Relaxed structures: I-4 ZnGa2Se4(001) on P4/nmm LaSF(001)

2 cells of ZnGa2Se4(001) on 4 of LaSF(001), with [110] along [100]; the film is strained by +3.2% and +3.2% in the plane and −3.4% along its normal. The learned potential PET-MAD placed the film on the substrate, for up to three pairs of terminations. DFT then relaxed up to 6 Å on each side of the interface, with the rest of the substrate held and the rest of the film rigid, and the same atoms of each slab alone.

The interface (24 F, 16 Ga, 24 La, 24 S, 32 Se and 8 Zn atoms), relaxed in r2SCAN+rVV10:
128
Lattice="8.0772 0 0 0 8.0772 0 0 0 53.76" pbc="T T F"
S 2.022 0.001 6.897
S 6.06 0.001 6.897
S 2.022 4.04 6.897
S 6.06 4.04 6.897
La 0.004 2.014 7.792
La 4.043 2.014 7.792
La 0.004 6.053 7.792
La 4.043 6.053 7.792
F 2.022 2.016 9.408
F 6.06 2.016 9.408
F 0.006 4.034 9.41
F 4.044 4.034 9.41
F 2.022 6.054 9.408
F 6.06 6.054 9.408
F 0.006 8.072 9.41
F 4.044 8.072 9.41
La 2.022 4.037 11.014
La 6.06 4.037 11.014
La 2.022 8.076 11.014
La 6.06 8.076 11.014
S 0 2.019 11.837
S 4.039 2.019 11.837
S 0 6.058 11.837
S 4.039 6.058 11.837
S 2.019 0 13.943
S 6.058 0 13.943
S 2.019 4.039 13.943
S 6.058 4.039 13.943
La 0 2.019 14.765
La 4.039 2.019 14.765
La 0 6.058 14.765
La 4.039 6.058 14.765
F 0 0 16.356
F 4.039 0 16.356
F 2.019 2.019 16.356
F 6.058 2.019 16.356
F 0 4.039 16.356
F 4.039 4.039 16.356
F 2.019 6.058 16.356
F 6.058 6.058 16.356
La 2.019 0 17.948
La 6.058 0 17.948
La 2.019 4.039 17.948
La 6.058 4.039 17.948
S 0 2.019 18.77
S 4.039 2.019 18.77
S 0 6.058 18.77
S 4.039 6.058 18.77
S 2.019 0 20.875
S 6.058 0 20.875
S 2.019 4.039 20.875
S 6.058 4.039 20.875
La 4.066 2.017 21.698
La 8.049 2.02 21.698
La 4.047 6.058 21.7
La 8.069 6.056 21.7
F 2.018 2.017 23.186
F 2.019 6.056 23.245
F 6.058 2.018 23.283
F 4.072 4.085 23.298
F 8.045 4.085 23.29
F 4.07 8.027 23.291
F 8.043 8.028 23.299
F 6.058 6.057 23.5
La 2.017 0.072 24.758
La 2.02 3.96 24.756
La 6.064 0.057 25.019
La 6.05 3.981 25.017
S 0.029 2.027 25.643
S 4.008 2.006 25.641
S 0.207 6.038 25.84
S 3.831 6.069 25.841
Ga 2.018 6.051 27.371
Se 6.049 3.955 28.057
Se 6.064 8.073 28.058
Se 2.006 0.151 28.212
Se 2.029 3.874 28.212
Ga 7.938 0.007 29.48
Ga 4.176 4.014 29.478
Zn 7.935 4.034 29.537
Zn 4.177 8.069 29.538
Se 4.124 2.046 30.923
Se 7.987 1.974 30.922
Se 3.965 5.996 30.9
Se 0.072 6.099 30.901
Ga 2.017 2.008 32.119
Ga 6.056 6.047 32.124
Se 6.025 0.051 33.356
Se 6.086 3.963 33.351
Se 1.987 4.09 33.356
Se 2.048 8.002 33.351
Zn 4.037 4.023 34.753
Ga 8.074 4.025 34.755
Ga 4.035 8.063 34.755
Zn 8.076 8.062 34.753
Se 0.061 2.033 36.154
Se 3.973 1.977 36.155
Se 8.012 6.015 36.155
Se 4.099 6.072 36.154
Ga 6.057 2.009 37.382
Ga 2.018 6.048 37.382
Se 1.987 0.051 38.611
Se 2.048 3.963 38.607
Se 6.025 4.09 38.611
Se 6.086 8.002 38.607
Ga 4.035 4.025 40.011
Zn 8.076 4.023 40.009
Zn 4.037 8.062 40.009
Ga 8.074 8.063 40.011
Se 4.099 2.033 41.41
Se 8.012 1.977 41.411
Se 3.973 6.015 41.411
Se 0.061 6.072 41.41
Ga 6.056 6.047 42.587
Ga 2.017 2.005 42.654
Se 2.012 4.149 43.756
Se 2.02 7.94 43.757
Se 6.148 3.962 43.948
Se 5.961 0.047 43.951
Ga 0.177 4.253 45.341
Zn 3.899 4.259 45.315
Zn 0.129 7.826 45.318
Ga 3.854 7.832 45.34
Ga 6.057 2.012 45.677
Se 3.934 1.953 46.556
Se 0.099 2.056 46.565
Se 0.054 6.02 46.833
Se 3.973 6.062 46.831

The strained slab of I-4 ZnGa2Se4(001) alone (16 Ga, 32 Se and 8 Zn atoms), relaxed in r2SCAN+rVV10:
56
Lattice="8.0772 0 0 0 8.0772 0 0 0 32" pbc="T T F"
Se 6.084 0.024 6.536
Se 6.031 3.967 6.535
Se 1.969 0.075 6.818
Se 2.075 3.937 6.82
Ga 2.04 6.046 7.746
Zn 4.289 0.147 8.038
Ga 7.83 0.167 8.023
Ga 4.29 3.833 8.026
Zn 7.83 3.872 8.036
Se 3.998 5.94 9.441
Se 0.041 6.134 9.433
Se 4.166 2.006 9.628
Se 7.95 1.999 9.62
Ga 2.017 2.005 10.715
Ga 6.065 6.044 10.788
Se 6.025 0.048 11.974
Se 6.086 3.959 11.97
Se 1.987 4.086 11.974
Se 2.048 7.998 11.97
Zn 4.038 4.019 13.372
Ga 8.074 4.021 13.374
Ga 4.035 8.06 13.374
Zn 8.076 8.058 13.372
Se 0.061 2.029 14.773
Se 3.974 1.973 14.774
Se 8.012 6.011 14.774
Se 4.1 6.068 14.773
Ga 6.057 2.005 16
Ga 2.018 6.044 16
Se 1.987 0.048 17.23
Se 2.048 3.959 17.226
Se 6.025 4.086 17.23
Se 6.086 7.998 17.226
Ga 4.035 4.021 18.629
Zn 8.076 4.019 18.628
Zn 4.038 8.058 18.628
Ga 8.074 8.06 18.629
Se 4.1 2.029 20.028
Se 8.012 1.973 20.029
Se 3.974 6.011 20.029
Se 0.061 6.068 20.028
Ga 6.056 6.043 21.206
Ga 2.017 2.001 21.272
Se 2.012 4.145 22.375
Se 2.02 7.936 22.376
Se 5.961 0.043 22.57
Se 6.148 3.958 22.566
Zn 3.899 4.255 23.934
Zn 0.129 7.822 23.936
Ga 0.178 4.249 23.96
Ga 3.855 7.828 23.959
Ga 6.057 2.008 24.296
Se 3.934 1.949 25.175
Se 0.099 2.052 25.183
Se 3.973 6.058 25.45
Se 0.054 6.016 25.452

The interface (24 F, 16 Ga, 24 La, 24 S, 32 Se and 8 Zn atoms), relaxed in r2SCAN+rVV10:
128
Lattice="8.0772 0 0 0 8.0772 0 0 0 53.76" pbc="T T F"
S 2.022 0.001 6.858
S 6.06 0.001 6.858
S 2.022 4.04 6.858
S 6.06 4.04 6.858
La 0.004 2.014 7.753
La 4.043 2.014 7.753
La 0.004 6.053 7.753
La 4.043 6.053 7.753
F 2.022 2.016 9.369
F 6.06 2.016 9.369
F 0.006 4.034 9.371
F 4.044 4.034 9.371
F 2.022 6.054 9.369
F 6.06 6.054 9.369
F 0.006 8.072 9.371
F 4.044 8.072 9.371
La 2.022 4.037 10.975
La 6.06 4.037 10.975
La 2.022 8.076 10.975
La 6.06 8.076 10.975
S 0 2.019 11.798
S 4.039 2.019 11.798
S 0 6.058 11.798
S 4.039 6.058 11.798
S 2.019 0 13.904
S 6.058 0 13.904
S 2.019 4.039 13.904
S 6.058 4.039 13.904
La 0 2.019 14.726
La 4.039 2.019 14.726
La 0 6.058 14.726
La 4.039 6.058 14.726
F 0 0 16.317
F 4.039 0 16.317
F 2.019 2.019 16.317
F 6.058 2.019 16.317
F 0 4.039 16.317
F 4.039 4.039 16.317
F 2.019 6.058 16.317
F 6.058 6.058 16.317
La 2.019 0 17.909
La 6.058 0 17.909
La 2.019 4.039 17.909
La 6.058 4.039 17.909
S 0 2.019 18.731
S 4.039 2.019 18.731
S 0 6.058 18.731
S 4.039 6.058 18.731
S 2.019 0 20.836
S 6.058 0 20.836
S 2.019 4.039 20.836
S 6.058 4.039 20.836
La 0.047 2.021 21.664
La 3.992 2.016 21.665
La 0.038 6.055 21.66
La 4.001 6.059 21.66
F 6.059 2.018 23.096
F 6.059 6.056 23.122
F 0.045 4.054 23.235
F 3.996 8.057 23.236
F 3.99 4.054 23.253
F 0.051 8.057 23.252
F 2.021 2.018 23.401
F 2.021 6.056 23.481
La 6.053 0.017 24.576
La 6.067 4.017 24.577
La 1.979 0.012 25.17
La 2.065 4.019 25.169
S 4.25 2.008 25.679
S 7.871 2.025 25.678
S 7.83 6.047 25.741
S 4.291 6.063 25.742
Zn 6.061 2.015 27.264
Ga 6.061 6.054 27.307
Se 2.023 0.015 27.981
Se 2.024 4.017 27.98
Se 6.162 4.05 28.536
Se 5.963 8.058 28.537
Ga 3.825 4.039 29.455
Ga 0.222 8.066 29.456
Se 4.041 1.961 30.711
Se 0.008 2.067 30.711
Se 0.06 6.004 30.731
Se 3.99 6.1 30.73
Zn 2.024 2.012 32.132
Ga 6.064 2.013 32.104
Ga 2.026 6.052 32.134
Zn 6.063 6.05 32.112
Se 6.127 0.022 33.518
Se 6 4.004 33.519
Se 2.088 4.06 33.518
Se 1.962 8.042 33.519
Ga 0.006 4.036 34.746
Ga 4.045 8.074 34.746
Se 0.036 1.951 35.971
Se 4.014 2.078 35.976
Se 4.075 5.99 35.971
Se 8.052 6.117 35.976
Ga 2.024 2.013 37.375
Zn 6.064 2.011 37.373
Zn 2.026 6.05 37.373
Ga 6.062 6.052 37.375
Se 2.088 0.022 38.774
Se 1.962 4.004 38.775
Se 6.127 4.06 38.774
Se 6 8.042 38.775
Ga 4.045 4.036 40.001
Ga 0.006 8.074 40.001
Se 4.075 1.951 41.227
Se 8.052 2.078 41.231
Se 0.036 5.99 41.227
Se 4.014 6.117 41.231
Zn 2.014 2.014 42.601
Zn 6.073 6.012 42.643
Ga 2.044 6.114 42.603
Ga 6.054 1.97 42.657
Se 1.795 4.1 43.941
Se 5.904 3.974 44.003
Se 6.181 8.039 44.006
Se 2.026 8.069 44.093
Ga 4.16 8.066 45.367
Ga 7.737 4.133 45.586
Ga 2.891 3.574 46.177
Zn 1.37 6.742 46.365
Se 4.567 1.955 46.675
Se 7.261 6.177 46.651
Se 3.564 6.027 46.825
Se 0.836 2.563 46.885

The strained slab of I-4 ZnGa2Se4(001) alone (16 Ga, 32 Se and 8 Zn atoms), relaxed in r2SCAN+rVV10:
56
Lattice="8.0772 0 0 0 8.0772 0 0 0 33.6" pbc="T T F"
Zn 6.05 1.953 7.328
Se 5.716 4.196 7.281
Se 2.06 3.001 7.44
Ga 0.209 5.132 7.486
Se 6.32 7.814 7.506
Se 2.181 0.616 7.681
Ga 0.13 0.219 8.884
Ga 3.908 3.814 8.902
Se 3.94 5.995 10.046
Se 8.043 2.215 10.246
Se 0.05 6.157 10.174
Se 4.129 1.822 10.254
Zn 5.984 6.041 11.522
Zn 2.044 2.005 11.587
Ga 6.084 2.017 11.621
Ga 2.054 6.033 11.569
Se 6.131 0.015 12.979
Se 6.005 3.997 12.98
Se 2.093 4.054 12.979
Se 1.967 8.036 12.98
Ga 0.011 4.029 14.207
Ga 4.05 8.068 14.207
Se 0.041 1.945 15.432
Se 4.019 2.072 15.437
Se 4.08 5.984 15.432
Se 8.057 6.111 15.437
Ga 2.029 2.007 16.836
Zn 6.069 2.005 16.834
Zn 2.031 6.044 16.834
Ga 6.067 6.045 16.836
Se 2.093 0.015 18.235
Se 1.967 3.997 18.236
Se 6.131 4.054 18.235
Se 6.005 8.036 18.236
Ga 4.05 4.029 19.463
Ga 0.011 8.068 19.463
Se 4.08 1.945 20.688
Se 8.057 2.072 20.693
Se 0.041 5.984 20.688
Se 4.019 6.111 20.693
Zn 2.019 2.008 22.063
Ga 6.059 1.964 22.118
Zn 6.078 6.005 22.104
Ga 2.049 6.108 22.065
Se 1.8 4.094 23.402
Se 5.909 3.968 23.464
Se 6.185 8.033 23.468
Se 2.031 8.063 23.554
Ga 4.164 8.059 24.828
Ga 7.742 4.127 25.047
Ga 2.896 3.568 25.639
Zn 1.375 6.736 25.827
Se 4.572 1.949 26.136
Se 7.266 6.171 26.112
Se 0.841 2.557 26.346
Se 3.569 6.02 26.286
